Relaxed structures: In0.25Ga0.75As0.1875Sb0.8125/Al0.9375Ga0.0625Sb on GaSb(001)

Each layer is strained to the substrate's lattice, and an alloy is one quasirandom cell.

A superlattice of the two layers (Al23As4Ga18In7Sb44), relaxed in r2SCAN:
96
Lattice="8.6394 0 0 0 8.6394 0 0 0 37.0733" pbc="T T T"
Ga 4.324 4.349 0.709
Ga 8.634 4.363 0.691
In 0.103 8.608 0.763
Ga 4.221 8.6 0.779
Sb 2.153 4.41 2.205
Sb 6.488 4.396 2.239
As 2.252 8.545 2.285
Sb 6.399 8.571 2.267
In 2.166 2.087 3.772
Ga 6.475 6.496 3.836
Ga 2.185 6.555 3.761
In 6.491 2.156 3.91
Sb 0.021 6.513 5.328
Sb 4.315 6.501 5.342
Sb 0.054 2.125 5.591
Sb 4.281 2.132 5.553
Ga 0 4.4 6.94
Ga 4.321 4.374 6.892
Ga 0.088 8.548 7.039
Ga 4.248 8.576 7.002
Sb 2.193 4.442 8.394
As 2.188 8.5 8.405
Sb 6.442 4.359 8.469
Sb 6.464 8.608 8.486
In 2.176 2.067 9.856
Ga 2.263 6.559 9.944
Ga 6.45 2.158 9.972
Ga 6.352 6.494 10.046
Sb 0.02 6.451 11.365
As 4.277 6.526 11.445
Sb 8.581 2.213 11.503
Sb 4.363 2.132 11.576
Ga 4.303 4.477 12.875
Ga 0.009 4.388 12.963
Ga 4.259 8.496 13.004
In 0.079 8.59 13.116
Sb 2.182 4.429 14.448
Sb 6.454 4.461 14.436
As 2.294 8.519 14.535
Sb 6.365 8.518 14.589
In 2.226 2.082 15.993
Ga 2.192 6.552 16.034
In 6.429 2.21 16.079
Ga 6.458 6.448 16.16
Sb 0.035 6.496 17.604
Sb 0.031 2.15 17.712
Sb 4.291 6.467 17.664
Sb 4.298 2.167 17.83
Al 0.036 4.347 19.191
Al 0.004 8.616 19.218
Al 4.288 4.358 19.277
Al 4.321 8.597 19.258
Sb 6.503 4.34 20.749
Sb 2.139 4.337 20.815
Sb 2.151 8.62 20.789
Sb 6.493 8.617 20.781
Al 2.155 2.152 22.327
Al 6.488 2.167 22.296
Al 6.492 6.47 22.337
Al 2.15 6.485 22.361
Sb 4.331 2.16 23.859
Sb 8.631 2.158 23.872
Sb 4.327 6.475 23.878
Sb 8.635 6.477 23.899
Al 4.326 0 25.417
Al 8.634 0.002 25.425
Al 4.324 4.315 25.421
Al 8.637 4.313 25.429
Sb 2.16 -0.001 26.961
Sb 2.162 4.315 26.966
Sb 6.479 4.322 26.976
Sb 6.48 8.633 26.971
Al 2.157 2.156 28.509
Al 6.482 2.154 28.51
Al 2.156 6.478 28.51
Ga 6.483 6.481 28.509
Sb 4.321 2.149 30.041
Sb 4.329 6.485 30.045
Sb 8.637 2.159 30.058
Sb 8.629 6.476 30.063
Al 4.321 0.002 31.6
Al 8.635 0.004 31.607
Al 4.335 4.312 31.567
Al 8.621 4.312 31.614
Sb 2.183 4.307 33.104
Sb 2.162 0.009 33.151
Sb 6.474 0.014 33.155
Sb 6.452 4.302 33.164
Al 2.18 6.456 34.647
Al 2.18 2.182 34.695
Al 6.451 2.151 34.741
Al 6.45 6.485 34.681
Sb 0.01 6.415 36.141
Sb 0.015 2.236 36.219
Sb 4.299 6.492 36.242
Sb 4.293 2.139 36.317
